Trigonal ScAuSe2 from first principles

This crystal was modelled from ScAgSe2 (R3m; itself a constructed crystal) by replacing Ag by Au.

Structure relaxed by r2SCAN in our DFT code. Also run on that structure: the hybrid HSE06 (our DFT code) and LDA+SOC (GPAW). Relaxed separately: PBEsol (our DFT code).

Computing times, on virtual CPUs of a shared AMD EPYC server
Method | k-points | One run
r2SCAN (our DFT code) | 9×9×9 | 53 s on 1 CPU
PBEsol (our DFT code) | 9×9×9 | 40 s on 1 CPU
LDA+SOC (GPAW) | 9×9×9 | not given
MS2 (GPAW) | 9×9×9 | not given
HLE17 (VASP) | 9×9×9 | not given
HISS (our DFT code) | 5×5×5 | 66 s on 1 CPU
HSE06 (our DFT code) | 5×5×5 | 53 s on 1 CPU
RPA@r2SCAN (VASP) | n/a | not given
One run is the wall time to compute the 4-atom cell from scratch, at fixed geometry with those k-points, plus any analysis of its bands, orbitals and charges, which differs between methods. The RPA's time for a cell covers about twenty starts of its program, on the primitive cell and several k-meshes, which count as one run.

A machine-learned potential finds that this structure, once disturbed, distorts and gains at least 46 meV per atom.

The crystal is trigonal, R3m (No. 160, hexagonal axes), with a = 3.944 Å, c = 20.945 Å. Its sites are Sc 3a (0, 0, 0.1465); Se 3a (0, 0, 0.4052), 3a (0, 0, 0.8810); Au 3a (0, 0, 0.9987).

At 0 K, r2SCAN finds it unstable, with imaginary vibration at the zone centre (down to 41i cm⁻¹). The RPA's numerical error is about 5 meV per atom in a crystal with a clear gap and 15 in one without, or at times three times that, so it doesn't resolve smaller differences. In RPA@r2SCAN (VASP), at the r2SCAN geometry, this crystal's formation energy from the elements is −1.072 eV/atom.

Property | Method and value
Band gap (eV) | r2SCAN gives 0.54, HSE06 gives 1.06, PBEsol gives 0.12, LDA+SOC gives 0.00
Formation energy (eV/atom) | r2SCAN gives −1.121, PBEsol gives −0.954
Volume per atom (Å³) | r2SCAN gives 23.51, PBEsol gives 22.78
Harmonic-mean electron mass (m_e) | r2SCAN gives 0.438
Harmonic-mean hole mass (m_e) | r2SCAN gives 0.32
Highest TO phonon at Γ (cm⁻¹) | r2SCAN gives 279, PBEsol gives 278

In r2SCAN the gap is indirect; the valence edge is mainly Se p and Au d; the conduction edge is mainly Sc d and Au s. HLE17 in the program VASP disagrees on the harmonic-mean electron mass, giving 0.644 m_e. The hybrid HISS in our DFT code disagrees on the band gap, giving 1.43 eV.